Relaxed point defects in Ac4PoTe5 (Pmc21)

Each is one defect in a periodic cell, named by the atoms that it adds and removes. Nearby atoms may have rearranged, and its site needn't be the most stable one. Unless it was free, the lattice is the bulk crystal's, which may come from another functional.

One Te vacancy (Ac24Po6Te29, charge +2), relaxed in r2SCAN+rVV10:
59
Lattice="0 12.4795 0 0 0 12.8987 14.1288 0 0" pbc="T T T"
Ac 11.803 5.45 0.147
Ac 7.042 5.451 0.144
Ac 2.356 5.326 0.295
Po 0.083 7.819 0.553
Po 4.627 7.819 0.551
Po 9.421 7.811 0.622
Te 7.062 2.44 1.574
Te 11.785 2.434 1.572
Te 2.36 2.34 1.666
Ac 7.081 9.44 2.547
Ac 11.763 9.441 2.546
Ac 2.356 9.548 2.516
Te 4.753 11.934 3.003
Te 9.417 11.927 2.968
Te 14.081 11.936 3.003
Te 2.351 5.569 3.508
Te 7.036 5.641 3.531
Te 11.806 5.636 3.537
Ac 4.743 3.122 3.999
Ac 14.101 3.118 3.999
Ac 9.423 3.175 3.954
Te 0.013 8.652 4.865
Te 4.702 8.652 4.863
Te 9.423 8.661 4.907
Te 2.36 1.45 5.88
Te 7.044 1.559 5.908
Te 11.801 1.554 5.908
Ac 0.007 11.637 6.347
Ac 4.717 11.637 6.346
Ac 9.425 11.721 6.296
Ac 2.357 6.958 6.389
Ac 7.056 7.05 6.608
Ac 11.787 7.047 6.61
Po 9.422 4.666 7.102
Po 0.066 4.67 7.198
Po 4.653 4.673 7.199
Te 7.109 10.082 7.995
Te 11.74 10.083 7.992
Te 2.358 9.724 8.211
Ac 2.361 2.766 8.973
Ac 7.089 2.999 9.016
Ac 11.757 2.993 9.011
Te 9.422 0.55 9.439
Te 4.773 0.476 9.457
Te 14.08 0.476 9.458
Te 7.016 6.907 9.99
Te 11.839 6.912 9.995
Ac 9.427 9.345 10.395
Ac 4.886 9.547 10.455
Ac 13.962 9.548 10.457
Te 0.103 3.874 11.301
Te 4.608 3.877 11.302
Te 9.425 3.871 11.344
Te 2.36 10.981 12.318
Te 7.115 10.97 12.382
Te 11.735 10.976 12.385
Ac 0.001 0.829 12.822
Ac 4.716 0.828 12.823
Ac 9.42 0.85 12.79

One Po vacancy (Ac24Po5Te30, charge +2), relaxed in r2SCAN+rVV10:
59
Lattice="0 12.4795 0 0 0 12.8987 14.1288 0 0" pbc="T T T"
Ac 2.45 5.333 0.114
Ac 11.67 5.336 0.119
Ac 7.064 5.436 0.175
Po 4.679 7.811 0.646
Po 9.441 7.816 0.646
Te 2.376 2.372 1.592
Te 7.063 2.398 1.575
Te 11.752 2.37 1.591
Ac 7.06 9.402 2.583
Ac 2.457 9.539 2.65
Ac 11.663 9.544 2.652
Te 4.742 11.914 3.001
Te 9.37 11.917 3.001
Te 14.121 11.911 2.974
Te 2.274 5.746 3.424
Te 11.845 5.741 3.427
Te 7.062 5.659 3.54
Ac -0.001 3.19 3.928
Ac 4.705 3.2 3.949
Ac 9.421 3.202 3.949
Te 14.126 8.684 4.849
Te 4.716 8.677 4.959
Te 9.41 8.676 4.96
Te 2.356 1.582 5.855
Te 7.062 1.606 5.859
Te 11.768 1.582 5.854
Ac -0.001 11.743 6.304
Ac 4.733 11.736 6.35
Ac 9.393 11.735 6.351
Ac 2.329 7.056 6.613
Ac 11.792 7.055 6.613
Ac 7.061 7.06 6.652
Po 4.682 4.684 7.106
Po 9.443 4.685 7.108
Po 14.126 4.657 7.084
Te 2.36 10.095 7.981
Te 11.765 10.094 7.979
Te 7.06 10.092 8.055
Ac 2.346 2.992 8.989
Ac 7.062 2.986 8.984
Ac 11.778 2.987 8.987
Te 0 0.551 9.45
Te 4.679 0.525 9.458
Te 9.448 0.523 9.457
Te 7.071 6.851 10.007
Te 2.258 6.912 10.064
Te 11.877 6.919 10.069
Ac -0.001 9.467 10.249
Ac 4.704 9.32 10.403
Ac 9.425 9.324 10.402
Te 4.722 3.783 11.353
Te 9.401 3.784 11.35
Te 14.121 3.826 11.397
Te 2.267 10.79 12.393
Te 11.862 10.788 12.398
Te 7.065 10.884 12.352
Ac 4.707 0.727 12.794
Ac 9.418 0.729 12.796
Ac -0.001 0.768 12.807

One Ac vacancy (Ac23Po6Te30, charge -3), relaxed in r2SCAN+rVV10:
59
Lattice="0 12.4795 0 0 0 12.8987 14.1288 0 0" pbc="T T T"
Ac 2.354 5.378 0.049
Ac 7.061 5.407 0.151
Ac 11.775 5.407 0.152
Po 0.001 7.82 0.635
Po 4.705 7.821 0.635
Po 9.416 7.831 0.631
Te 2.358 2.405 1.571
Te 7.084 2.392 1.618
Te 11.761 2.39 1.613
Ac 2.352 9.438 2.576
Ac 7.053 9.422 2.588
Ac 11.782 9.42 2.586
Te 4.727 11.892 2.955
Te 9.411 11.898 2.991
Te 14.094 11.893 2.956
Te 7.078 5.649 3.52
Te 2.358 5.653 3.5
Te 11.758 5.652 3.521
Ac 0.026 3.179 3.984
Ac 4.684 3.179 3.984
Ac 9.422 3.164 3.966
Te 9.421 8.641 4.922
Te 0.017 8.679 4.957
Te 4.693 8.68 4.955
Te 2.355 1.549 5.791
Te 7.069 1.557 5.858
Te 11.773 1.556 5.861
Ac 9.421 11.69 6.321
Ac 0.035 11.754 6.355
Ac 4.681 11.755 6.355
Ac 7.038 6.988 6.633
Ac 11.795 6.988 6.634
Ac 2.353 6.965 6.685
Po 0.018 4.636 7.132
Po 4.689 4.636 7.134
Po 9.418 4.623 7.139
Te 7.096 10.041 7.964
Te 11.747 10.041 7.96
Te 2.356 10.092 7.997
Ac 6.969 2.949 9.008
Ac 11.867 2.95 9.008
Te 9.421 0.533 9.432
Te 4.843 0.411 9.5
Te 14.001 0.413 9.499
Te 7.094 6.937 10.019
Te 11.76 6.931 10.021
Te 2.359 7.045 10.057
Ac 4.732 9.444 10.393
Ac 9.425 9.39 10.384
Ac 14.11 9.444 10.393
Te 9.416 3.804 11.334
Te 4.758 3.834 11.351
Te 14.074 3.834 11.353
Te 7.097 10.923 12.405
Te 11.746 10.925 12.406
Te 2.356 10.955 12.375
Ac 0.007 0.825 12.741
Ac 4.704 0.826 12.743
Ac 9.419 0.786 12.793

One interstitial Te atom (Ac24Po6Te31, charge -2), relaxed in r2SCAN+rVV10:
61
Lattice="0 12.4795 0 0 0 12.8987 14.1288 0 0" pbc="T T T"
Ac 2.355 5.415 0.164
Ac 7.099 5.388 0.214
Ac 11.735 5.391 0.213
Po 4.785 7.77 0.635
Po 14.049 7.767 0.634
Po 9.413 7.801 0.689
Te 7.089 2.373 1.525
Te 11.75 2.376 1.519
Te 2.357 2.395 1.581
Ac 2.352 9.404 2.29
Ac 7.094 9.569 2.543
Ac 11.737 9.569 2.537
Te 4.864 11.983 2.914
Te 13.96 11.982 2.914
Te 9.413 11.997 2.993
Te 2.362 5.667 3.51
Te 7.128 5.473 3.569
Te 11.719 5.475 3.575
Ac 9.419 3.044 3.906
Ac 4.713 3.097 3.968
Ac 14.124 3.102 3.967
Te 5.109 8.558 4.868
Te 13.727 8.556 4.856
Te 9.422 8.689 4.879
Te 2.359 10.431 5.114
Te 7.082 1.566 5.908
Te 11.76 1.563 5.91
Te 2.358 1.664 5.95
Ac 4.8 11.71 6.45
Ac 9.423 11.692 6.36
Ac 14.047 11.711 6.441
Ac 2.355 7.378 6.474
Ac 7.161 7.007 6.651
Ac 11.684 7.005 6.651
Po 9.419 4.57 7.063
Po 0.036 4.768 7.058
Po 4.678 4.769 7.056
Te 7.136 10.044 8.124
Te 11.709 10.045 8.119
Te 2.355 10.187 8.418
Ac 7.036 3.094 9.016
Ac 11.802 3.093 9.014
Ac 2.356 3.151 9.001
Te 9.418 0.638 9.4
Te 4.731 0.649 9.456
Te 14.108 0.653 9.452
Te 2.365 6.786 9.934
Te 7.096 6.775 10.013
Te 11.751 6.77 10.014
Ac 4.727 9.243 10.438
Ac 14.113 9.239 10.435
Ac 9.423 9.254 10.453
Te 4.714 3.826 11.418
Te 9.415 3.812 11.365
Te 14.115 3.827 11.419
Te 2.355 10.949 12.273
Te 7.081 10.912 12.283
Te 11.764 10.915 12.275
Ac 9.417 0.772 12.728
Ac 4.714 0.764 12.791
Ac 14.122 0.764 12.788

One interstitial Te atom (Ac24Po6Te31, charge -1, atomic moments summing to 0.6 μB), relaxed in r2SCAN+rVV10:
61
Lattice="0 12.4795 0 0 0 12.8987 14.1288 0 0" pbc="T T T"
Ac 2.354 5.383 0.147
Ac 7.104 5.372 0.205
Ac 11.728 5.381 0.2
Po 4.796 7.744 0.602
Po 14.039 7.742 0.599
Po 9.412 7.791 0.68
Te 11.751 2.377 1.546
Te 2.353 2.371 1.606
Te 7.081 2.365 1.551
Ac 2.352 9.218 2.327
Ac 11.753 9.509 2.55
Ac 7.085 9.512 2.553
Te 4.927 11.977 2.95
Te 13.864 11.988 2.94
Te 9.412 11.953 2.994
Te 2.359 5.67 3.491
Te 7.115 5.53 3.561
Te 11.739 5.54 3.562
Ac 9.42 3.091 3.914
Ac 4.727 3.126 3.968
Ac 14.109 3.129 3.968
Te 4.963 8.599 4.892
Te 13.891 8.611 4.898
Te 9.42 8.685 4.896
Te 2.358 10.83 4.903
Te 7.102 1.603 5.913
Te 11.738 1.605 5.919
Te 2.361 1.722 5.962
Ac 9.423 11.703 6.353
Ac 2.361 7.251 6.511
Ac 4.837 11.756 6.468
Ac 14.011 11.77 6.458
Ac 7.131 7.026 6.641
Ac 11.711 7.023 6.633
Po 9.42 4.61 7.075
Po 0.029 4.749 7.073
Po 4.688 4.743 7.071
Te 7.135 10.047 8.109
Te 11.715 10.043 8.101
Te 2.358 10.135 8.247
Ac 2.354 3.127 9.025
Ac 7.049 3.077 9.027
Ac 11.792 3.079 9.027
Te 9.426 0.618 9.411
Te 4.719 0.62 9.48
Te 14.124 0.615 9.481
Te 2.365 6.796 9.939
Te 7.085 6.775 10.002
Te 11.76 6.772 9.997
Ac 9.423 9.248 10.448
Ac 4.726 9.261 10.415
Ac 14.117 9.259 10.41
Te 4.718 3.803 11.417
Te 9.414 3.793 11.369
Te 14.112 3.804 11.421
Te 2.356 10.887 12.314
Te 7.075 10.895 12.297
Te 11.767 10.892 12.293
Ac 4.71 0.745 12.804
Ac 14.12 0.743 12.806
Ac 9.417 0.752 12.752

One interstitial Po atom (Ac24Po7Te30, charge -2), relaxed in r2SCAN+rVV10:
61
Lattice="0 12.4795 0 0 0 12.8987 14.1288 0 0" pbc="T T T"
Ac 4.668 1.041 0.024
Ac 2.197 5.394 0.065
Ac 7.085 5.385 0.051
Ac 11.701 5.361 0.159
Po 9.352 7.781 0.622
Po 14.032 7.775 0.627
Po 4.636 7.864 0.593
Te 4.644 4.12 1.393
Te 7.392 2.251 1.639
Po 1.894 2.239 1.701
Te 11.721 2.377 1.651
Ac 11.682 9.285 2.627
Ac 2.276 9.363 2.564
Ac 6.985 9.373 2.564
Te 9.418 11.744 2.979
Te 13.962 11.684 2.962
Te 4.642 11.911 3.015
Te 11.667 5.686 3.541
Te 7.14 5.644 3.632
Te 2.132 5.674 3.625
Ac 9.374 3.203 3.987
Ac 13.991 3.277 4.035
Ac 4.637 3.072 4.22
Te 4.636 8.63 4.938
Te 9.349 8.613 4.992
Te 14.023 8.608 4.993
Te 2.206 1.485 5.909
Te 7.051 1.479 5.902
Te 11.697 1.52 5.868
Ac 9.376 11.641 6.306
Ac 14.02 11.643 6.296
Ac 4.631 11.66 6.347
Ac 2.274 7.018 6.63
Ac 6.99 7.005 6.629
Ac 11.685 7.02 6.694
Po 9.352 4.62 7.165
Po 14.04 4.648 7.199
Po 4.628 4.663 7.171
Te 2.265 10.069 7.999
Te 6.994 10.064 7.999
Te 11.699 10.051 8.043
Ac 2.269 2.866 8.992
Ac 7.004 2.874 8.984
Ac 11.699 2.899 8.983
Te 9.363 0.442 9.428
Te 14.03 0.441 9.426
Te 4.641 0.441 9.497
Te 2.282 6.917 9.993
Te 7.01 6.915 9.986
Te 11.7 6.879 10.037
Ac 14.082 9.346 10.407
Ac 4.64 9.425 10.432
Ac 9.326 9.354 10.403
Te 4.638 3.855 10.992
Te 9.418 3.727 11.295
Te 13.993 3.717 11.306
Te 11.704 10.78 12.36
Te 2.309 10.97 12.374
Te 6.982 10.973 12.376
Ac 9.453 0.679 12.785
Ac 13.962 0.658 12.774

One interstitial Ac atom (Ac25Po6Te30, charge +3), relaxed in r2SCAN+rVV10:
61
Lattice="0 12.4795 0 0 0 12.8987 14.1288 0 0" pbc="T T T"
Ac 2.466 5.409 0.066
Ac 11.686 5.433 0.054
Ac 7.077 5.454 0.174
Po 4.729 7.872 0.626
Po 9.404 7.888 0.6
Po 0.017 7.835 0.689
Te 2.39 2.42 1.544
Te 7.097 2.398 1.492
Te 11.821 2.466 1.574
Ac 7.077 9.513 2.538
Ac 2.513 9.647 2.518
Ac 11.63 9.631 2.523
Te 0.004 11.897 2.991
Te 4.775 12.007 2.987
Te 9.39 12.018 2.984
Te 11.109 5.744 3.45
Te 2.948 5.618 3.491
Te 7.058 5.573 3.553
Ac 14.101 6.233 3.559
Ac 0.067 2.571 3.913
Ac 4.86 2.997 3.934
Ac 9.322 3.034 3.94
Te 4.748 8.712 4.905
Te 9.375 8.744 4.923
Te 0.016 8.86 5.08
Te 2.427 1.537 5.921
Te 7.087 1.532 5.942
Te 11.765 1.562 5.905
Ac 4.765 11.685 6.367
Ac 9.421 11.715 6.367
Ac 0.018 11.811 6.502
Ac 7.065 7.05 6.62
Ac 2.523 7.117 6.746
Ac 11.609 7.133 6.739
Po 0.003 4.752 6.762
Po 4.737 4.633 7.063
Po 9.415 4.647 7.065
Te 2.379 10.132 8.072
Te 7.087 10.087 8.051
Te 11.785 10.139 8.071
Ac 7.083 3.022 9.013
Ac 2.386 3.074 8.986
Ac 11.778 3.078 8.981
Te 4.698 0.589 9.417
Te 9.472 0.59 9.427
Te 0.024 0.639 9.467
Te 2.347 6.862 9.991
Te 7.084 6.868 9.984
Te 11.829 6.873 9.978
Ac 0.023 9.381 10.378
Ac 4.76 9.361 10.414
Ac 9.406 9.374 10.406
Te 4.751 3.829 11.328
Te 9.41 3.833 11.33
Te 0.012 3.884 11.328
Te 2.348 10.94 12.314
Te 11.826 10.939 12.319
Te 7.094 10.964 12.321
Ac 0.021 0.827 12.746
Ac 4.735 0.789 12.729
Ac 9.46 0.804 12.741

Te in place of one Ac atom (Ac23Po6Te31, charge +1), relaxed in r2SCAN+rVV10:
60
Lattice="0 12.4795 0 0 0 12.8987 14.1288 0 0" pbc="T T T"
Ac 7.008 5.385 0.153
Ac 11.826 5.388 0.155
Po 0.114 7.775 0.542
Po 4.586 7.772 0.54
Po 9.41 7.746 0.645
Te 7.071 2.385 1.584
Te 11.763 2.386 1.586
Te 2.346 2.471 1.584
Ac 7.088 9.406 2.608
Ac 11.741 9.395 2.606
Ac 2.352 9.475 2.589
Te 4.729 11.894 3.011
Te 9.413 11.872 2.989
Te 14.086 11.886 3.007
Te 2.352 5.69 3.442
Te 7.043 5.652 3.524
Te 11.775 5.657 3.524
Ac 0.023 3.191 3.925
Ac 4.677 3.184 3.926
Ac 9.415 3.181 3.949
Te 4.713 8.675 4.929
Te 14.12 8.674 4.926
Te 9.416 8.668 4.965
Te 2.351 1.516 5.866
Te 7.052 1.591 5.891
Te 11.781 1.59 5.887
Ac 9.419 11.738 6.341
Ac 14.109 11.71 6.347
Ac 4.73 11.712 6.351
Ac 2.349 6.952 6.47
Ac 11.781 7.049 6.638
Ac 7.047 7.05 6.635
Po 0.013 4.647 7.117
Po 4.688 4.648 7.118
Po 9.417 4.663 7.093
Te 7.089 10.087 8.036
Te 11.746 10.086 8.033
Te 2.355 9.938 8.05
Ac 2.35 2.909 8.986
Ac 7.07 3.049 9.02
Ac 11.758 3.029 9.024
Te 4.751 0.557 9.485
Te 9.41 0.554 9.461
Te 14.081 0.552 9.487
Te 7.035 6.833 9.993
Te 11.811 6.842 9.998
Te 2.362 7.01 10.144
Ac 9.418 9.288 10.425
Ac 4.751 9.433 10.397
Ac 14.087 9.429 10.396
Te 0.189 3.839 11.386
Te 4.504 3.837 11.398
Te 9.415 3.809 11.392
Te 2.355 10.947 12.352
Te 7.04 10.855 12.403
Te 11.792 10.857 12.409
Ac 9.419 0.749 12.803
Te 2.355 5.717 12.773
Ac 0.035 0.786 12.86
Ac 4.665 0.789 12.864

Te in place of one Ac atom (Ac23Po6Te31, charge -1), loosely relaxed in r2SCAN+rVV10:
60
Lattice="0 12.4795 0 0 0 12.8987 14.1288 0 0" pbc="T T T"
Ac 6.975 5.387 0.211
Ac 11.855 5.434 0.154
Po 9.395 7.782 0.626
Po 4.687 7.869 0.611
Po 0.037 7.779 0.651
Te 3.395 5.044 1
Te 11.737 2.39 1.55
Te 2.313 2.33 1.605
Te 7.048 2.36 1.589
Ac 2.301 9.448 2.507
Ac 11.79 9.437 2.484
Ac 7.073 9.438 2.579
Te 0.012 11.964 2.933
Te 4.696 11.889 2.956
Te 9.418 11.914 2.971
Te 11.755 5.615 3.537
Te 2.216 5.618 3.627
Te 7.084 5.652 3.557
Ac 14.069 3.106 3.919
Ac 4.686 3.231 3.896
Ac 9.407 3.153 3.929
Te 4.681 8.681 4.92
Te 9.416 8.685 4.918
Te 14.123 8.698 4.912
Te 2.335 1.603 5.884
Te 7.048 1.594 5.869
Te 11.743 1.581 5.891
Ac 9.405 11.721 6.333
Ac 14.111 11.737 6.317
Ac 4.688 11.754 6.308
Ac 7.044 7.069 6.626
Ac 11.76 7.071 6.599
Ac 2.347 7.134 6.708
Po 14.118 4.691 7.026
Po 4.695 4.678 7.078
Po 9.41 4.672 7.075
Te 7.034 10.105 8.031
Te 11.762 10.091 8.031
Te 2.336 10.173 8.028
Ac 7.058 3.067 9.016
Ac 2.289 3.119 9.05
Ac 11.78 3.07 9.056
Te 4.693 0.62 9.41
Te 9.392 0.582 9.422
Te 14.105 0.572 9.379
Te 2.361 6.832 9.97
Te 7.032 6.835 9.99
Te 11.746 6.835 9.96
Ac 4.651 9.299 10.341
Ac 0.002 9.258 10.431
Ac 9.398 9.306 10.392
Te 0.002 3.841 11.376
Te 4.621 3.77 11.376
Te 9.387 3.826 11.401
Te 2.335 10.941 12.297
Te 7.029 10.865 12.323
Te 11.731 10.931 12.288
Ac 14.067 0.807 12.686
Ac 4.707 0.733 12.762
Ac 9.386 0.768 12.766

Te in place of one Ac atom (Ac23Po6Te31, charge -3), relaxed in r2SCAN+rVV10:
60
Lattice="0 12.4795 0 0 0 12.8987 14.1288 0 0" pbc="T T T"
Ac 2.356 5.406 0.045
Ac 7.089 5.419 0.18
Ac 11.755 5.42 0.174
Po 4.729 7.819 0.632
Po 14.105 7.825 0.63
Po 9.416 7.877 0.618
Te 7.039 2.383 1.589
Te 11.791 2.389 1.581
Te 2.355 2.453 1.603
Ac 2.35 9.409 2.565
Ac 7.051 9.456 2.564
Ac 11.777 9.456 2.565
Te 4.699 11.908 2.911
Te 14.118 11.912 2.916
Te 9.41 11.933 2.985
Te 2.354 5.706 3.492
Te 7.1 5.655 3.529
Te 11.741 5.655 3.525
Ac 9.417 3.143 3.917
Ac 0.014 3.218 3.978
Ac 4.69 3.225 3.982
Te 0.004 8.698 4.937
Te 4.704 8.698 4.942
Te 9.416 8.687 4.918
Te 2.351 1.564 5.733
Te 7.062 1.6 5.865
Te 11.77 1.598 5.864
Ac 9.417 11.739 6.323
Ac 0.036 11.772 6.278
Ac 4.674 11.773 6.272
Ac 7.034 7.029 6.621
Ac 11.798 7.025 6.615
Ac 2.347 7.006 6.68
Po 0.03 4.675 7.124
Po 4.675 4.684 7.127
Po 9.42 4.669 7.07
Te 11.758 10.07 7.949
Te 2.358 10.135 7.99
Te 7.076 10.078 7.957
Ac 7.021 3.121 9.005
Ac 11.818 3.111 9.007
Te 9.414 0.613 9.408
Te 5.165 0.408 9.48
Te 13.657 0.403 9.488
Te 2.368 1.289 9.779
Te 7.118 6.93 10
Te 11.729 6.931 9.997
Te 2.358 7.053 10.04
Ac 4.73 9.4 10.398
Ac 9.421 9.425 10.38
Ac 14.105 9.41 10.397
Te 9.42 3.835 11.352
Te 4.798 3.917 11.374
Te 14.046 3.92 11.367
Te 2.357 10.849 12.39
Te 7.074 10.952 12.382
Te 11.766 10.954 12.389
Ac 0.111 0.868 12.683
Ac 4.597 0.867 12.687
Ac 9.416 0.808 12.776

Te in place of one Ac atom (Ac23Po6Te31, charge +2, atomic moments summing to 0.6 μB), relaxed in r2SCAN+rVV10:
60
Lattice="0 12.4795 0 0 0 12.8987 14.1288 0 0" pbc="T T T"
Ac 7.009 5.388 0.151
Ac 11.826 5.386 0.151
Po 0.117 7.762 0.527
Po 4.575 7.761 0.52
Po 9.41 7.742 0.637
Te 7.061 2.386 1.592
Te 11.764 2.386 1.594
Te 2.343 2.415 1.709
Ac 7.093 9.393 2.598
Ac 11.729 9.387 2.599
Ac 2.345 9.462 2.558
Te 4.702 11.89 3.004
Te 9.406 11.865 2.98
Te 14.104 11.89 3.002
Te 2.357 5.566 3.411
Te 7.041 5.66 3.522
Te 11.773 5.658 3.523
Ac 4.721 3.17 3.981
Ac 9.41 3.18 3.956
Ac 14.107 3.173 3.986
Te 0.006 8.63 4.893
Te 4.686 8.634 4.896
Te 9.411 8.645 4.956
Te 2.351 1.476 5.864
Te 7.055 1.572 5.903
Te 11.768 1.565 5.896
Ac 4.733 11.68 6.339
Ac 9.412 11.717 6.325
Ac 14.101 11.678 6.338
Ac 2.342 6.922 6.466
Ac 7.046 7.04 6.635
Ac 11.775 7.037 6.638
Po 4.679 4.636 7.149
Po 9.413 4.657 7.095
Po 0.012 4.634 7.155
Te 7.089 10.076 8.015
Te 11.736 10.078 8.013
Te 2.353 9.915 8.062
Ac 2.351 2.821 8.963
Ac 7.086 3.03 9.014
Ac 11.734 3.003 9.016
Te 4.779 0.534 9.486
Te 9.402 0.53 9.46
Te 14.047 0.53 9.486
Te 7.023 6.847 9.997
Te 11.818 6.852 10.002
Te 2.355 7.154 10.052
Ac 9.417 9.291 10.419
Ac 4.791 9.484 10.406
Ac 14.038 9.481 10.408
Te 0.228 3.829 11.385
Te 4.47 3.836 11.397
Te 9.415 3.813 11.385
Te 7.055 10.87 12.419
Te 11.767 10.872 12.425
Te 2.351 10.982 12.356
Te 2.348 5.769 12.56
Ac 9.413 0.763 12.803
Ac 0.003 0.785 12.857
Ac 4.688 0.787 12.858

Po in place of one Ac atom (Ac23Po7Te30, charge -1), relaxed in r2SCAN+rVV10:
60
Lattice="0 12.4795 0 0 0 12.8987 14.1288 0 0" pbc="T T T"
Ac 6.976 5.399 0.202
Ac 11.863 5.432 0.151
Po 9.396 7.782 0.626
Po 4.707 7.916 0.596
Po 0.036 7.785 0.654
Po 3.397 5.08 0.972
Te 2.3 2.309 1.608
Te 7.045 2.372 1.582
Te 11.734 2.393 1.554
Ac 11.792 9.43 2.494
Ac 2.298 9.452 2.51
Ac 7.078 9.444 2.586
Te 14.124 11.949 2.937
Te 4.694 11.893 2.961
Te 9.42 11.909 2.974
Te 11.755 5.613 3.537
Te 7.078 5.653 3.553
Te 2.2 5.605 3.665
Ac 14.064 3.1 3.923
Ac 4.683 3.22 3.904
Ac 9.401 3.156 3.931
Te 4.679 8.674 4.918
Te 9.418 8.681 4.92
Te 14.124 8.695 4.92
Te 2.334 1.595 5.881
Te 7.042 1.585 5.863
Te 11.74 1.579 5.894
Ac 4.683 11.744 6.31
Ac 9.407 11.718 6.333
Ac 14.108 11.733 6.317
Ac 7.045 7.062 6.624
Ac 11.764 7.065 6.601
Ac 2.345 7.129 6.714
Po 14.117 4.686 7.04
Po 4.695 4.675 7.076
Po 9.414 4.671 7.078
Te 7.038 10.098 8.017
Te 11.763 10.084 8.03
Te 2.329 10.164 8.028
Ac 2.292 3.109 9.043
Ac 7.063 3.058 9.003
Ac 11.781 3.07 9.057
Te 4.695 0.612 9.415
Te 9.396 0.581 9.425
Te 14.101 0.576 9.384
Te 7.036 6.848 9.989
Te 11.747 6.838 9.963
Te 2.37 6.85 9.973
Ac 4.657 9.325 10.33
Ac 0.001 9.258 10.434
Ac 9.397 9.313 10.39
Te 4.642 3.773 11.338
Te 0.01 3.832 11.373
Te 9.385 3.829 11.396
Te 2.332 10.944 12.297
Te 7.03 10.877 12.327
Te 11.731 10.921 12.295
Ac 14.062 0.8 12.693
Ac 4.702 0.745 12.764
Ac 9.387 0.768 12.77

Ac in place of one Te atom (Ac25Po6Te29, charge +1), relaxed in r2SCAN+rVV10:
60
Lattice="0 12.4795 0 0 0 12.8987 14.1288 0 0" pbc="T T T"
Ac 4.827 0.932 0.016
Ac 13.999 0.961 0.027
Ac 2.359 5.414 0.208
Ac 7.08 5.457 0.219
Ac 11.76 5.468 0.216
Po 9.419 7.867 0.638
Po 0.114 7.967 0.591
Po 4.613 7.952 0.6
Te 2.354 2.42 1.655
Te 7.129 2.437 1.667
Te 11.697 2.455 1.655
Ac 7.048 9.503 2.56
Ac 11.788 9.495 2.555
Ac 2.36 9.376 2.783
Te 0.059 11.906 2.985
Te 4.651 11.913 2.99
Te 9.432 11.931 2.984
Te 2.361 5.689 3.532
Te 7.032 5.681 3.534
Te 11.812 5.692 3.53
Ac 0.009 3.182 4.003
Ac 4.701 3.177 4
Ac 9.419 3.191 4.009
Te 9.414 8.691 4.878
Te 4.74 8.682 4.98
Te 14.107 8.684 4.979
Te 7.039 1.557 5.916
Te 11.798 1.559 5.907
Te 2.354 1.597 5.958
Ac 9.418 11.721 6.314
Ac 0.02 11.73 6.362
Ac 4.686 11.727 6.364
Ac 2.359 6.983 6.608
Ac 7.111 7.038 6.585
Ac 11.718 7.04 6.572
Po 9.414 4.622 7.107
Po 4.75 4.676 7.13
Po 14.092 4.688 7.132
Te 7.082 10.074 8.014
Te 11.757 10.075 8.008
Te 2.346 10.004 8.056
Ac 11.755 3.023 9.05
Ac 7.086 3.006 9.056
Ac 2.361 3.102 9.081
Te 9.424 0.549 9.429
Te 0.064 0.576 9.521
Te 4.619 0.55 9.53
Te 11.521 6.706 9.948
Te 2.367 6.717 9.964
Te 7.274 6.72 9.959
Ac 13.866 8.866 10.236
Ac 4.969 8.918 10.258
Ac 9.427 9.425 10.421
Ac 2.32 11.199 11.156
Te 4.761 3.874 11.406
Te 14.081 3.888 11.392
Te 9.424 3.745 11.453
Te 6.998 10.912 12.282
Te 11.844 10.917 12.281
Ac 9.415 0.701 12.797

Ac in place of one Te atom (Ac25Po6Te29, charge +3, atomic moments summing to 0.6 μB), loosely relaxed in r2SCAN+rVV10:
60
Lattice="0 12.4795 0 0 0 12.8987 14.1288 0 0" pbc="T T T"
Ac 4.805 0.907 0.069
Ac 14.018 0.934 0.073
Ac 2.356 5.374 0.204
Ac 7.078 5.435 0.254
Ac 11.756 5.441 0.251
Po 0.087 7.911 0.622
Po 4.621 7.905 0.626
Po 9.417 7.871 0.637
Te 2.354 2.391 1.664
Te 7.115 2.41 1.677
Te 11.718 2.422 1.675
Ac 7.061 9.491 2.567
Ac 11.774 9.485 2.568
Ac 2.353 9.448 2.685
Te 0.025 11.926 3.009
Te 4.667 11.928 3.013
Te 9.416 11.924 3.007
Te 2.354 5.637 3.518
Te 11.794 5.663 3.546
Te 7.038 5.659 3.55
Ac 0.002 3.164 4.023
Ac 4.705 3.161 4.02
Ac 9.417 3.163 4.021
Te 4.709 8.681 4.945
Te 9.414 8.698 4.915
Te 0.001 8.678 4.951
Te 7.05 1.56 5.943
Te 11.788 1.559 5.939
Te 2.353 1.589 5.987
Ac -0.001 11.718 6.327
Ac 4.715 11.719 6.324
Ac 9.42 11.726 6.353
Ac 2.355 6.948 6.538
Ac 7.092 7.063 6.577
Ac 11.736 7.062 6.571
Po 4.756 4.681 7.142
Po 9.418 4.662 7.087
Po 14.083 4.682 7.141
Te 2.357 9.95 8
Te 7.051 10.078 8.037
Te 11.784 10.074 8.035
Ac 11.71 3.085 9.049
Ac 7.133 3.082 9.054
Ac 2.358 3.176 9.085
Te 4.758 0.622 9.466
Te 9.417 0.559 9.466
Te 14.071 0.624 9.467
Te 2.367 6.707 9.962
Te 7.305 6.694 9.974
Te 11.526 6.688 9.966
Ac 4.986 8.822 10.312
Ac 13.856 8.796 10.294
Ac 9.421 9.422 10.413
Ac 2.347 11.565 10.729
Te 4.776 3.848 11.417
Te 14.062 3.864 11.413
Te 9.42 3.757 11.481
Te 6.965 10.906 12.291
Te 11.897 10.909 12.288
Ac 9.416 0.704 12.826
